Relaxed crystal structures

Sc4Ga2N (I4/mmm), relaxed in r2SCAN+rVV10:
{"group": "I4/mmm", "cell": {"a": 4.27, "c": 14.198}, "sites": [["Sc", "4c", 0, 0.5, 0], ["Sc", "4e", 0, 0, 0.1657], ["Ga", "4e", 0, 0, 0.3637], ["N", "2a", 0, 0, 0]]}

Y4In2N (I4/mmm), relaxed in r2SCAN+rVV10:
{"group": "I4/mmm", "cell": {"a": 4.709, "c": 15.861}, "sites": [["Y", "4c", 0, 0.5, 0], ["Y", "4e", 0, 0, 0.1639], ["In", "4e", 0, 0, 0.3624], ["N", "2a", 0, 0, 0]]}

La4In2N (I4/mmm), relaxed in r2SCAN+rVV10:
{"group": "I4/mmm", "cell": {"a": 5.051, "c": 16.537}, "sites": [["La", "4c", 0, 0.5, 0], ["La", "4e", 0, 0, 0.1655], ["In", "4e", 0, 0, 0.3637], ["N", "2a", 0, 0, 0]]}

Y4Al2N (I4/mmm), relaxed in r2SCAN+rVV10:
{"group": "I4/mmm", "cell": {"a": 4.675, "c": 15.507}, "sites": [["Y", "4c", 0, 0.5, 0], ["Y", "4e", 0, 0, 0.1653], ["Al", "4e", 0, 0, 0.3653], ["N", "2a", 0, 0, 0]]}

Sc4Al2N (I4/mmm), relaxed in r2SCAN+rVV10:
{"group": "I4/mmm", "cell": {"a": 4.32, "c": 14.653}, "sites": [["Sc", "4c", 0, 0.5, 0], ["Sc", "4e", 0, 0, 0.1591], ["Al", "4e", 0, 0, 0.3622], ["N", "2a", 0, 0, 0]]}

Sc4Al2N (Cmmm), relaxed in r2SCAN+rVV10:
{"group": "Cmmm", "cell": {"a": 4.401, "b": 13.134, "c": 4.312}, "sites": [["Sc", "2a", 0, 0, 0], ["Sc", "2c", 0.5, 0, 0.5], ["Sc", "4i", 0, 0.333, 0], ["Al", "4j", 0, 0.1678, 0.5], ["N", "2b", 0.5, 0, 0]]}

Y4Al2N (I4/mmm), relaxed in PBEsol:
{"group": "I4/mmm", "cell": {"a": 4.659, "c": 15.204}, "sites": [["Y", "4c", 0, 0.5, 0], ["Y", "4e", 0, 0, 0.1646], ["Al", "4e", 0, 0, 0.3664], ["N", "2a", 0, 0, 0]]}

Y4Ga2N (I4/mmm), relaxed in PBEsol:
{"group": "I4/mmm", "cell": {"a": 4.612, "c": 14.848}, "sites": [["Y", "4c", 0, 0.5, 0], ["Y", "4e", 0, 0, 0.1698], ["Ga", "4e", 0, 0, 0.3674], ["N", "2a", 0, 0, 0]]}

Sc4In2N (I4/mmm), relaxed in r2SCAN+rVV10:
{"group": "I4/mmm", "cell": {"a": 4.374, "c": 14.947}, "sites": [["Sc", "4c", 0, 0.5, 0], ["Sc", "4e", 0, 0, 0.1575], ["In", "4e", 0, 0, 0.3591], ["N", "2a", 0, 0, 0]]}

Sc4In2N (Cmmm), relaxed in r2SCAN+rVV10:
{"group": "Cmmm", "cell": {"a": 4.487, "b": 13.669, "c": 4.347}, "sites": [["Sc", "2a", 0, 0, 0], ["Sc", "2c", 0.5, 0, 0.5], ["Sc", "4i", 0, 0.3368, 0], ["In", "4j", 0, 0.1605, 0.5], ["N", "2b", 0.5, 0, 0]]}
